Relaxed surfaces of Na4Cd2Cu6As4S13 (I-42m)

Miller indices refer to the conventional cell with roughly a = 10.9 Å, c = 11.4 Å. A slab's termination, or an adsorbate's site, needn't be the most stable one. Unless it was free, the lattice is the bulk crystal's, which may come from another functional.

A (110) slab (8 As, 4 Cd, 12 Cu, 8 Na and 26 S atoms), relaxed in r2SCAN with the first 22 atoms held:
58
Lattice="9.4762 0 0 -2.6519 9.0976 0 0 0 29.981" pbc="T T F"
S 1.179 1.572 12.849
Cu 4.685 3.594 12.791
Cu 2.139 5.504 12.791
S 6.908 3.587 12.931
S 1.51 7.635 12.931
Na 7.993 1.113 13.054
Na -1.169 7.985 13.054
S 4 2.448 14.574
S 1.231 4.525 14.574
As 1.721 2.295 14.871
Cd 4.738 0 14.99
Cd -1.326 4.549 14.99
As 5.133 6.843 15.11
S 7.412 6.997 15.407
S 4.643 9.074 15.407
Na 4.895 3.436 16.927
Na 1.929 5.661 16.927
S 7.574 3.086 17.05
S 4.591 6.121 17.132
S 0.844 8.135 17.05
Cu 8.203 0.955 17.19
Cu -1.379 8.143 17.19
As 2.479 2.358 7.347
S 1.731 4.512 7.57
S 4.597 2.503 7.913
Na 2.866 9.027 8.19
Cd -0.116 3.525 8.99
S 1.382 1.521 9.261
Na -1.669 7.813 9.337
S 7.101 4.3 9.51
S 1.051 7.418 9.533
Cu 2.179 5.48 9.555
Cu 4.891 3.789 9.691
S 3.99 8.668 10.74
Cu 4.371 6.458 10.999
Cu 2.027 2.631 11.09
As 1.788 8.928 11.071
S 3.365 4.452 11.205
As 7.908 5.064 11.489
S 6.521 6.803 11.551
S 3.109 2.254 18.43
As 4.496 0.515 18.492
S 6.778 9 18.776
As 7.852 4.379 18.91
Cu 5.439 7.18 18.891
Cu 0.959 1.909 18.982
S 0.578 4.12 19.241
Cu -1.173 8.338 20.29
Cu 8.243 0.932 20.426
S 7.115 2.869 20.448
S 1.037 8.849 20.471
Na 4.395 3.264 20.644
S 4.794 6.07 20.719
Cd 3.296 8.074 20.991
Na -0.546 4.478 21.791
S -1.467 7.051 22.068
S 5.143 9.06 22.411
As 5.892 6.906 22.634

A (110) slab (8 As, 4 Cd, 12 Cu, 8 Na and 26 S atoms), relaxed in r2SCAN with the first 24 atoms held:
58
Lattice="9.4762 0 0 -2.6519 9.0976 0 0 0 28.3898" pbc="T T F"
As 1.721 2.295 11.32
S 4 2.448 11.617
S 1.231 4.525 11.617
Na 7.993 1.113 13.136
Na -1.169 7.985 13.136
S 1.179 1.572 13.341
S 6.908 3.587 13.26
S 1.51 7.635 13.26
Cu 4.685 3.594 13.399
Cu 2.139 5.504 13.399
Cu 2.073 2.763 14.99
S 3.412 4.549 14.99
As 8.039 4.601 14.99
Cu 4.751 6.334 14.99
S 6.965 6.536 14.99
S 4.326 8.515 14.99
As 2.167 9.006 14.99
S 1.179 1.572 16.64
Cu 4.685 3.594 16.582
Cu 2.139 5.504 16.582
S 6.908 3.587 16.721
S 1.51 7.635 16.721
Na 7.993 1.113 16.844
Na -1.169 7.985 16.844
S 3.555 1.842 7.204
S 0.773 3.929 7.204
S 0.072 0.097 7.345
Cu 1.383 1.844 7.594
As 8.169 4.289 7.565
As 1.832 9.043 7.565
Cu 5.675 7.565 8.014
Cu 8.272 0.82 9.029
S 4.518 6.023 8.965
Cu -1.528 8.171 9.029
Na 4.914 3.288 9.128
Na 1.782 5.637 9.128
S 7.648 2.979 9.295
S 0.72 8.176 9.295
S 7.331 6.934 10.798
S 4.605 8.979 10.798
As 5.049 6.731 11.038
Cd 4.739 0.027 11.314
Cd -1.3 4.557 11.314
S 4.036 2.505 18.415
S 1.275 4.575 18.415
As 1.765 2.353 18.67
Cd 8.17 4.368 18.894
Cd 1.907 9.066 18.894
S 7.221 6.762 18.987
S 4.471 8.824 18.987
As 4.899 6.53 19.158
Cu 7.754 1.334 20.205
Cu -0.889 7.818 20.205
Na 5.254 3.334 20.942
Na 1.731 5.977 20.942
S 8.007 3.221 21.063
S 0.851 8.588 21.063
S 4.491 5.987 21.194

A (101) slab (8 As, 4 Cd, 12 Cu, 8 Na and 26 S atoms), relaxed in r2SCAN with the first 22 atoms held:
58
Lattice="9.4762 0 0 3.4122 8.8405 0 0 0 29.013" pbc="T T F"
S 9.559 2.181 11.744
Cu 7.337 2.304 11.81
S 6.064 4.16 11.81
As 10.691 4.186 11.765
Cu 4.791 6.015 11.81
S 6.652 0.186 11.875
As 7.785 8.693 11.854
Cu 4.725 3.241 13.34
Cu 7.337 5.033 13.447
S 3.831 1.214 13.514
S 9.559 5.148 13.525
S 3.883 7.04 13.566
Na 1.169 0.802 13.802
Cd 10.802 7.41 13.76
S 3.831 4.042 15.211
S 6.652 5.971 15.346
As 4.373 6.147 15.631
Na 10.645 3.981 15.71
Na 7.547 8.497 15.71
As 7.471 1.772 15.789
S 10.226 8.423 16.074
S 9.63 1.519 16.209
S 10.493 8.746 7.332
S 10.03 1.545 7.637
Na 7.775 8.598 7.846
Na 10.793 4.174 7.901
As 4.732 6.32 8.008
As 7.91 1.687 8.128
S 6.916 6.052 8.279
S 3.97 4.259 8.355
Na 10.944 7.475 9.812
Cd 1.404 0.84 10.015
S 3.916 1.26 10.093
S 9.583 5.173 10.105
S 4.147 7.242 10.083
Cu 7.368 5.084 10.228
Cu 4.618 3.374 10.274
Na 4.037 2.9 17.634
Cd 7.328 5.072 17.669
S 6.718 2.593 17.801
Cu 0.705 0.395 18.041
S 2.913 0.448 18.015
S 9.874 5.374 17.973
Cu 10.817 7.384 17.975
S 11.944 8.661 19.469
S 6.065 6.233 19.603
Cu 3.819 6.526 19.64
As 7.316 8.163 19.694
Cu 7.117 1.707 19.759
S 3.111 4.368 19.764
As 10.303 4.084 19.869
Cu 0.885 0.021 20.576
Cu 11.005 7.122 20.624
Cd 4.169 2.444 21.08
S 2.832 0.252 21.482
S 9.88 5.506 21.507
Na 7.201 4.802 21.739
S 6.459 2.226 21.763

A (211) slab (12 As, 6 Cd, 18 Cu, 12 Na and 39 S atoms), relaxed in r2SCAN with the first 33 atoms held:
87
Lattice="9.4762 0 0 0.7603 15.6105 0 0 0 27.8963" pbc="T T F"
Cu 5.485 13.754 11.59
Cu 4.791 1.312 11.651
Cd 4.738 5.522 11.828
Na 4.895 9.466 11.852
S 7.574 9.22 12.13
S 7.295 5.703 12.204
Cu 8.097 15.253 12.578
S 0.844 15.314 12.703
As 7.785 3.609 13.027
As 8.231 11.258 12.977
S 0.587 3.888 13.212
S 0.914 10.83 13.215
Cu 8.203 7.424 13.286
S 4.591 13.513 13.611
S 3.883 1.322 13.684
Cd 1.326 1.545 14.037
Na 1.929 13.212 14.013
S 3.495 5.681 14.096
Cu 1.273 5.755 14.214
S 3.552 9.1 14.176
Cu 1.339 8.923 14.274
S 7.412 15.117 14.692
As 5.133 15.127 15.027
S 7.243 3.959 15.145
As 4.627 7.407 15.116
S 9.476 7.362 15.141
Na 4.895 11.266 15.093
Na 4.581 3.458 15.189
S 7.574 10.901 15.155
Cu 8.137 5.802 16.008
Cu 8.203 8.97 16.068
Cd 8.15 13.179 16.246
Na 7.547 1.513 16.27
S 5.327 13.728 7.462
Na 1.186 2.877 7.625
S 3.629 1.56 7.925
S 6.898 7.868 7.93
S 6.705 3.093 8.375
As 5.694 11.647 8.382
As 4.538 3.522 8.526
S 1.085 5.561 8.726
Cd 3.314 13.798 8.815
Cu 5.643 15.559 8.799
S 7.846 11.824 8.885
Na 7.783 5.568 9.147
Cu 5.174 7.616 9.055
S 1.158 9.037 9.05
Cd 8.148 9.273 9.504
Cu 7.11 1.366 9.677
S 1.015 13.895 9.667
S 9.333 1.715 9.85
Cu 8.244 13.737 9.895
As 1.376 7.161 10.224
S 4.602 12.031 10.414
S 3.706 7.411 10.551
Na 1.766 11.179 10.597
As 1.116 0.134 10.724
Na 1.491 3.795 10.716
S 6.861 15.284 10.715
S 4.169 3.268 10.818
S 0.884 1.25 16.592
S 1.222 13.43 16.659
S 3.375 7.376 17.117
Cu 1.132 7.703 17.068
As 1.573 3.217 17.578
S 3.82 2.848 17.729
As 1.778 11.461 17.713
S 4.096 11.745 17.654
Cd 4.698 9.333 17.843
S 7.153 9.101 18.05
S 7.383 5.633 18.123
Cu 1.024 15.202 18.085
Na 4.652 5.347 18.42
S 7.284 13.211 18.629
S 6.599 1.077 18.749
Cu 5.037 13.405 18.809
Cu 4.357 1.029 18.864
S 0.528 7.839 19.19
Na 7.881 3.362 19.546
As 7.87 7.382 19.452
As 8.509 14.946 19.52
Na 8.525 10.813 19.624
Cu 1.909 0.779 19.684
S 0.988 2.73 19.673
Cu 2.542 13.846 19.748
S 1.452 11.981 19.833
S 4.294 15.031 20.127

A (312) slab (16 As, 8 Cd, 24 Cu, 16 Na and 52 S atoms), relaxed in r2SCAN with the first 45 atoms held:
116
Lattice="9.4762 0 0 4.1725 23.6837 0 0 0 26.2835" pbc="T T F"
Na 7.547 4.169 10.987
S 6.908 16.206 10.985
Cu 4.685 16.3 11.087
S 10.986 21.531 11.052
S 0.75 3.979 11.305
S 7.295 11.846 11.394
Cd 7.39 0.29 11.699
Cd 4.738 12.131 11.699
S 3.412 18.052 11.699
As 8.039 18.092 11.666
As 1.407 6.14 11.758
S 0.471 0.538 12.034
S 7.243 8.474 11.96
S 3.566 5.763 12.071
S 10.655 14.71 12.337
Cu 11.615 19.805 12.31
Na 4.581 8.252 12.411
Na 7.993 14.226 12.474
S 10.064 10.251 12.723
Cu 1.379 2.431 12.777
Cu 11.549 16.681 12.842
As 7.785 10.323 13.05
As 5.133 22.318 13.234
S 6.204 4.243 13.338
S 7.412 22.626 13.363
Cu 3.991 4.088 13.468
Cu 4.685 18.337 13.532
S 6.908 18.421 13.644
Na 7.547 6.543 13.835
S 6.147 0.869 13.897
Na 10.959 12.516 13.898
Cu 3.925 0.964 13.999
S 10.226 6.195 13.964
S 4.162 12.327 14.217
S 10.707 20.194 14.306
S 2.652 2.716 14.611
As 7.279 2.756 14.577
Cd 10.802 8.637 14.611
Cd 8.15 20.479 14.611
As 4.819 14.487 14.669
S 3.883 8.885 14.946
S 10.655 16.821 14.871
S 6.978 14.111 14.983
Cu 1.379 4.468 15.222
S 4.591 23.057 15.249
S 8.843 3.531 7.157
As 8.276 5.779 7.169
S 3.17 11.481 7.54
S 10.41 6.372 7.563
Na 4.915 13.552 7.873
S 7.596 13.244 7.967
S 3.611 8.092 8.136
Na 8.201 20.517 8.095
S 3.662 3.2 8.297
Cu 10.699 10.964 8.279
Cu 7.43 2.572 8.382
Cu 10.909 8.389 8.438
S 10.588 19.236 8.578
As 4.472 10.038 8.689
Cd 1.363 4.08 8.763
As 11.516 21.234 8.806
S 7.773 23.435 8.751
S 4.214 20.827 8.912
S 9.154 9.64 9.06
S 10.832 15.799 9.075
S 7.259 6.138 9.176
Cd 8.405 15.158 9.179
Na 4.51 5.724 9.278
Cu 8.157 11.632 9.315
Na 5.129 23.337 9.378
As 3.958 1.63 9.871
Cu 7.929 8.063 9.936
S 6.317 1.831 10.005
Cu 11.344 17.745 10.048
As 11.283 13.954 10.32
S 4.075 14.27 10.44
S 6.96 19.582 10.419
Cu 4.758 19.389 10.504
Cu 10.756 9.896 10.601
S 3.489 10.148 10.812
Na 8.309 21.928 10.957
Na 8.039 16.607 15.322
Na 11.412 22.584 15.339
S 4.019 18.662 15.684
Cu 1.417 1.288 15.841
Cu 3.552 10.933 15.96
As 11.166 18.672 15.962
S 6.705 7.476 16.32
S 9.817 12.626 16.309
Cu 3.857 3.4 16.399
As 4.39 7.186 16.407
Cu 7.582 12.569 16.447
S 6.084 3.049 16.561
Cd 7.377 5.15 16.922
S 9.803 9.196 16.877
S 4.102 14.501 16.861
Na 10.814 15.036 16.986
Cd 5.244 16.84 17.014
Na 4.856 21.011 16.974
Cu 7.551 9.425 17.056
S 7.586 21.052 17.071
S 9.822 4.885 17.169
Cu 5.122 12.573 17.291
As 11.031 11.081 17.393
As 8.728 22.993 17.404
Cu 7.816 19.012 17.57
Cu 4.999 10.018 17.875
S 0.879 1.439 17.983
S 6.722 11.275 18
S 7.464 16.977 17.973
S 10.699 22.47 18.025
Na 7.647 1.346 18.142
Na 1.548 7.028 18.306
S 3.988 8.163 18.346
S 3.285 4.016 18.444
As 1.205 3.456 18.861
